Relaxed structures from a DFT study of the Al adatom on Al-terminated D513 Ni2Al3(10-10)

They can include metastable forms and reference structures, such as a clean host or a free molecule. Learned potentials proposed many of the starting structures, and made any amorphous part.

The clean face (8 Al and 5 Ni atoms), relaxed in r2SCAN with the first 5 atoms held:
13
Lattice="4.006 0 0 0 4.8664 0 0 0 23" pbc="T T F"
Al 2.003 1.712 6.5
Ni 2.003 4.155 6.5
Al 0 0 7.656
Ni 2.003 0.711 8.813
Al 2.003 3.155 8.813
Al 0 1.7 9.951
Ni 0 4.152 9.951
Al 2.003 0.006 11.135
Al 0 3.149 12.217
Ni 0 0.726 12.299
Al 2.003 1.75 13.421
Ni 2.003 4.184 13.457
Al 0 4.564 14.513

A slab (64 Al and 40 Ni atoms), relaxed in r2SCAN with the first 40 atoms held:
104
Lattice="8.012 -9.7328 0 8.012 9.7328 0 0 0 23" pbc="T T F"
Ni 6.009 -5.578 6.5
Ni 10.015 -5.578 6.5
Al 6.009 -3.155 6.5
Al 10.015 -3.155 6.5
Ni 2.003 -0.711 6.5
Ni 6.009 -0.711 6.5
Ni 10.015 -0.711 6.5
Ni 14.021 -0.711 6.5
Al 2.003 1.711 6.5
Al 6.009 1.711 6.5
Al 10.015 1.711 6.5
Al 14.021 1.711 6.5
Ni 6.009 4.155 6.5
Ni 10.015 4.155 6.5
Al 6.009 6.578 6.5
Al 10.015 6.578 6.5
Al 4.006 -4.866 7.656
Al 8.012 -4.866 7.656
Al 0 0 7.656
Al 4.006 0 7.656
Al 8.012 0 7.656
Al 12.018 0 7.656
Al 4.006 4.866 7.656
Al 8.012 4.866 7.656
Al 6.009 -6.578 8.813
Al 10.015 -6.578 8.813
Ni 6.009 -4.155 8.813
Ni 10.015 -4.155 8.813
Al 2.003 -1.711 8.813
Al 6.009 -1.711 8.813
Al 10.015 -1.711 8.813
Al 14.021 -1.711 8.813
Ni 2.003 0.711 8.813
Ni 6.009 0.711 8.813
Ni 10.015 0.711 8.813
Ni 14.021 0.711 8.813
Al 6.009 3.155 8.813
Al 10.015 3.155 8.813
Ni 6.009 5.577 8.813
Ni 10.015 5.577 8.813
Al 8.012 -8.033 9.949
Ni 8.012 -5.583 9.95
Al 4.006 -3.167 9.949
Al 8.012 -3.167 9.949
Al 12.018 -3.167 9.949
Ni 4.006 -0.716 9.95
Ni 8.012 -0.716 9.95
Ni 12.018 -0.716 9.95
Al 4.006 1.7 9.949
Al 8.012 1.7 9.949
Al 12.018 1.7 9.949
Ni 4.006 4.15 9.95
Ni 8.012 4.15 9.95
Ni 12.018 4.15 9.95
Al 8.012 6.566 9.949
Ni 8.012 9.016 9.95
Al 6.009 -4.86 11.133
Al 10.015 -4.86 11.133
Al 2.003 0.006 11.133
Al 6.009 0.006 11.133
Al 10.015 0.006 11.133
Al 14.021 0.006 11.133
Al 6.009 4.873 11.133
Al 10.015 4.873 11.133
Al 8.012 -6.585 12.213
Al 4.006 -1.719 12.213
Al 8.012 -1.719 12.213
Al 12.018 -1.719 12.213
Al 4.006 3.147 12.213
Al 8.012 3.147 12.213
Al 12.018 3.147 12.213
Al 8.012 8.014 12.213
Ni 8.012 -9.007 12.297
Ni 4.006 -4.141 12.297
Ni 8.012 -4.141 12.297
Ni 12.018 -4.141 12.297
Ni 4.006 0.725 12.297
Ni 8.012 0.725 12.297
Ni 12.018 0.725 12.297
Ni 8.012 5.592 12.297
Al 6.009 -3.118 13.417
Al 10.015 -3.118 13.417
Al 2.003 1.748 13.417
Al 6.009 1.748 13.417
Al 10.015 1.748 13.417
Al 14.021 1.748 13.417
Al 6.009 6.614 13.417
Al 10.015 6.614 13.417
Ni 6.009 -5.551 13.455
Ni 10.015 -5.551 13.455
Ni 2.003 -0.685 13.455
Ni 6.009 -0.685 13.455
Ni 10.015 -0.685 13.455
Ni 14.021 -0.685 13.455
Ni 6.009 4.181 13.455
Ni 10.015 4.181 13.455
Al 8.012 -5.174 14.511
Al 4.006 -0.308 14.511
Al 8.012 -0.308 14.511
Al 12.018 -0.308 14.511
Al 4.006 4.559 14.511
Al 8.012 4.559 14.511
Al 12.018 4.559 14.511
Al 8.012 9.425 14.511

A slab (65 Al and 40 Ni atoms), relaxed in r2SCAN with the first 40 atoms held:
105
Lattice="8.012 -9.7328 0 8.012 9.7328 0 0 0 23" pbc="T T F"
Ni 6.009 -5.578 6.5
Ni 10.015 -5.578 6.5
Al 6.009 -3.155 6.5
Al 10.015 -3.155 6.5
Ni 2.003 -0.711 6.5
Ni 6.009 -0.711 6.5
Ni 10.015 -0.711 6.5
Ni 14.021 -0.711 6.5
Al 2.003 1.711 6.5
Al 6.009 1.711 6.5
Al 10.015 1.711 6.5
Al 14.021 1.711 6.5
Ni 6.009 4.155 6.5
Ni 10.015 4.155 6.5
Al 6.009 6.578 6.5
Al 10.015 6.578 6.5
Al 4.006 -4.866 7.656
Al 8.012 -4.866 7.656
Al 0 0 7.656
Al 4.006 0 7.656
Al 8.012 0 7.656
Al 12.018 0 7.656
Al 4.006 4.866 7.656
Al 8.012 4.866 7.656
Al 6.009 -6.578 8.813
Al 10.015 -6.578 8.813
Ni 6.009 -4.155 8.813
Ni 10.015 -4.155 8.813
Al 2.003 -1.711 8.813
Al 6.009 -1.711 8.813
Al 10.015 -1.711 8.813
Al 14.021 -1.711 8.813
Ni 2.003 0.711 8.813
Ni 6.009 0.711 8.813
Ni 10.015 0.711 8.813
Ni 14.021 0.711 8.813
Al 6.009 3.155 8.813
Al 10.015 3.155 8.813
Ni 6.009 5.577 8.813
Ni 10.015 5.577 8.813
Al 8.012 -8.044 9.906
Ni 8.012 -5.572 9.922
Al 4.006 -3.163 9.941
Al 12.018 -3.163 9.941
Al 4 1.701 9.945
Al 12.024 1.701 9.945
Ni 4.001 4.151 9.95
Ni 12.023 4.151 9.95
Al 8.012 6.563 9.921
Al 8.012 -3.165 9.978
Ni 4.001 -0.712 9.96
Ni 8.012 -0.716 9.963
Ni 12.023 -0.712 9.96
Al 8.012 1.711 9.983
Ni 8.012 4.143 9.957
Ni 8.012 9.019 9.954
Al 6.015 -4.835 11.131
Al 10.009 -4.834 11.131
Al 6.01 0.002 11.142
Al 10.014 0.002 11.142
Al 14.019 -0.003 11.15
Al 6.006 4.854 11.123
Al 10.018 4.854 11.123
Al 2.005 -0.003 11.15
Al 8.012 -6.572 12.076
Al 4.018 -1.717 12.214
Al 8.012 -1.729 12.243
Al 12.006 -1.717 12.214
Al 4.004 3.158 12.208
Al 12.019 3.158 12.207
Ni 8.012 5.596 12.219
Al 8.012 8.028 12.155
Ni 8.012 -9.002 12.26
Ni 4.008 -4.127 12.288
Ni 12.016 -4.127 12.288
Ni 3.994 0.72 12.306
Ni 8.012 0.727 12.316
Ni 12.029 0.72 12.305
Al 8.012 3.173 12.339
Ni 8.012 -4.158 12.373
Ni 6.061 -5.563 13.433
Ni 9.963 -5.563 13.432
Al 6.016 -3.126 13.448
Al 10.008 -3.126 13.448
Al 5.992 1.747 13.435
Al 10.032 1.747 13.435
Al 2.036 1.768 13.384
Al 13.987 1.768 13.384
Ni 6.015 4.179 13.437
Ni 10.009 4.179 13.437
Al 5.971 6.584 13.403
Al 10.052 6.584 13.403
Ni 5.988 -0.683 13.469
Ni 10.036 -0.683 13.469
Ni 1.838 -0.691 13.581
Ni 14.185 -0.691 13.581
Al 3.953 -0.316 14.503
Al 8.012 -0.302 14.521
Al 12.071 -0.317 14.503
Al 3.98 4.551 14.501
Al 12.044 4.551 14.501
Al 8.012 4.993 14.566
Al 8.012 -9.119 14.708
Al 8.012 -6.338 14.65
Al 8.011 7.712 14.831

A slab (65 Al and 40 Ni atoms), relaxed in r2SCAN with the first 40 atoms held:
105
Lattice="8.012 -9.7328 0 8.012 9.7328 0 0 0 23" pbc="T T F"
Ni 6.009 -5.578 6.5
Ni 10.015 -5.578 6.5
Al 6.009 -3.155 6.5
Al 10.015 -3.155 6.5
Ni 2.003 -0.711 6.5
Ni 6.009 -0.711 6.5
Ni 10.015 -0.711 6.5
Ni 14.021 -0.711 6.5
Al 2.003 1.711 6.5
Al 6.009 1.711 6.5
Al 10.015 1.711 6.5
Al 14.021 1.711 6.5
Ni 6.009 4.155 6.5
Ni 10.015 4.155 6.5
Al 6.009 6.578 6.5
Al 10.015 6.578 6.5
Al 4.006 -4.866 7.656
Al 8.012 -4.866 7.656
Al 0 0 7.656
Al 4.006 0 7.656
Al 8.012 0 7.656
Al 12.018 0 7.656
Al 4.006 4.866 7.656
Al 8.012 4.866 7.656
Al 6.009 -6.578 8.813
Al 10.015 -6.578 8.813
Ni 6.009 -4.155 8.813
Ni 10.015 -4.155 8.813
Al 2.003 -1.711 8.813
Al 6.009 -1.711 8.813
Al 10.015 -1.711 8.813
Al 14.021 -1.711 8.813
Ni 2.003 0.711 8.813
Ni 6.009 0.711 8.813
Ni 10.015 0.711 8.813
Ni 14.021 0.711 8.813
Al 6.009 3.155 8.813
Al 10.015 3.155 8.813
Ni 6.009 5.577 8.813
Ni 10.015 5.577 8.813
Al 8.012 -8.032 9.931
Al 4.011 -3.169 9.942
Al 8.012 -3.162 9.931
Al 12.012 -3.169 9.942
Ni 4.011 -0.721 9.948
Ni 8.012 -0.713 9.942
Ni 12.013 -0.721 9.948
Al 4.004 1.699 9.941
Al 12.02 1.699 9.941
Ni 8.012 -5.579 9.95
Al 8.012 1.701 9.951
Ni 4.002 4.152 9.96
Ni 8.012 4.156 9.955
Ni 12.022 4.152 9.96
Al 8.012 6.578 9.976
Ni 8.012 9.015 9.961
Al 6.006 -4.87 11.149
Al 10.018 -4.87 11.149
Al 2.006 -0.009 11.121
Al 6.011 0.014 11.13
Al 10.012 0.014 11.13
Al 14.018 -0.009 11.121
Al 6.009 4.872 11.137
Al 10.015 4.872 11.137
Ni 8.012 -8.998 12.243
Al 8.012 -6.56 12.174
Al 3.995 -1.718 12.204
Al 8.012 -1.714 12.192
Al 12.029 -1.718 12.204
Al 4.022 3.143 12.207
Al 8.012 3.144 12.213
Al 12.002 3.144 12.207
Ni 4.023 -4.156 12.311
Ni 12.001 -4.156 12.311
Ni 8.012 -4.13 12.25
Ni 4.01 0.732 12.292
Ni 8.012 0.72 12.307
Ni 12.014 0.731 12.293
Ni 8.012 5.59 12.315
Al 8.012 8.032 12.319
Al 5.978 -3.091 13.397
Al 10.046 -3.091 13.397
Ni 1.982 -0.708 13.431
Ni 5.997 -0.674 13.445
Ni 10.027 -0.674 13.445
Ni 14.042 -0.708 13.431
Al 2.052 1.701 13.385
Al 6.018 1.745 13.43
Al 10.006 1.745 13.43
Al 13.971 1.701 13.385
Al 5.997 6.602 13.433
Al 10.027 6.602 13.433
Ni 5.999 4.174 13.457
Ni 10.024 4.174 13.457
Ni 6.13 -5.578 13.573
Ni 9.893 -5.579 13.573
Al 8.012 -0.369 14.517
Al 3.977 -0.337 14.51
Al 12.047 -0.337 14.511
Al 3.987 4.549 14.505
Al 8.012 4.529 14.519
Al 12.037 4.549 14.505
Al 8.012 -9.681 14.577
Al 8.012 -4.454 14.593
Al 8.012 -7.024 14.847

A slab (65 Al and 40 Ni atoms), relaxed in r2SCAN with the first 40 atoms held:
105
Lattice="8.012 -9.7328 0 8.012 9.7328 0 0 0 23" pbc="T T F"
Ni 6.009 -5.578 6.5
Ni 10.015 -5.578 6.5
Al 6.009 -3.155 6.5
Al 10.015 -3.155 6.5
Ni 2.003 -0.711 6.5
Ni 6.009 -0.711 6.5
Ni 10.015 -0.711 6.5
Ni 14.021 -0.711 6.5
Al 2.003 1.711 6.5
Al 6.009 1.711 6.5
Al 10.015 1.711 6.5
Al 14.021 1.711 6.5
Ni 6.009 4.155 6.5
Ni 10.015 4.155 6.5
Al 6.009 6.578 6.5
Al 10.015 6.578 6.5
Al 4.006 -4.866 7.656
Al 8.012 -4.866 7.656
Al 0 0 7.656
Al 4.006 0 7.656
Al 8.012 0 7.656
Al 12.018 0 7.656
Al 4.006 4.866 7.656
Al 8.012 4.866 7.656
Al 6.009 -6.578 8.813
Al 10.015 -6.578 8.813
Ni 6.009 -4.155 8.813
Ni 10.015 -4.155 8.813
Al 2.003 -1.711 8.813
Al 6.009 -1.711 8.813
Al 10.015 -1.711 8.813
Al 14.021 -1.711 8.813
Ni 2.003 0.711 8.813
Ni 6.009 0.711 8.813
Ni 10.015 0.711 8.813
Ni 14.021 0.711 8.813
Al 6.009 3.155 8.813
Al 10.015 3.155 8.813
Ni 6.009 5.577 8.813
Ni 10.015 5.577 8.813
Al 4.005 -3.166 9.945
Al 8.013 1.696 9.944
Al 12.017 1.696 9.944
Ni 8.019 4.148 9.939
Ni 12.011 4.149 9.939
Al 8.013 6.567 9.945
Al 8.011 -8.029 9.957
Ni 8.01 -5.581 9.963
Al 8.014 -3.169 9.956
Al 12.016 -3.169 9.956
Ni 4.007 -0.713 9.951
Ni 8.012 -0.722 9.95
Ni 12.018 -0.722 9.95
Al 4.006 1.704 9.957
Ni 4.008 4.152 9.963
Ni 8.011 9.019 9.951
Al 6.003 -4.857 11.116
Al 10.015 -4.852 11.123
Al 2.003 0.003 11.13
Al 6.011 0.004 11.133
Al 10.015 0 11.132
Al 14.019 0.004 11.133
Al 6.015 4.876 11.116
Al 10.015 4.877 11.128
Al 4.005 -1.721 12.212
Al 8.012 -1.728 12.219
Al 12.018 -1.728 12.219
Al 8.02 3.143 12.199
Al 12.01 3.143 12.199
Al 8.013 8.012 12.212
Ni 8.011 -9.008 12.298
Al 8.004 -6.579 12.252
Ni 8.012 -4.155 12.334
Ni 12.018 -4.155 12.334
Ni 4.005 -4.143 12.289
Ni 4.007 0.725 12.298
Ni 8.015 0.716 12.296
Ni 12.014 0.716 12.296
Al 4.014 3.154 12.252
Ni 8.013 5.59 12.289
Ni 5.977 -5.562 13.403
Ni 10.015 -5.568 13.435
Al 5.999 -3.123 13.413
Al 10.015 -3.117 13.412
Al 2.003 1.729 13.403
Al 6.022 1.743 13.411
Al 10.015 1.745 13.415
Al 14.008 1.743 13.411
Ni 6.041 4.171 13.402
Ni 10.015 4.176 13.443
Al 6.019 6.609 13.413
Al 10.015 6.608 13.41
Ni 2.003 -0.694 13.452
Ni 6.008 -0.689 13.453
Ni 10.015 -0.686 13.455
Ni 14.022 -0.689 13.453
Al 4.005 -0.309 14.513
Al 8.011 -0.313 14.515
Al 12.019 -0.313 14.515
Al 8.012 4.544 14.507
Al 12.018 4.544 14.507
Al 8.013 9.424 14.513
Al 7.866 -5.152 14.614
Al 4.153 4.581 14.614
Al 10.015 -5.299 15.882
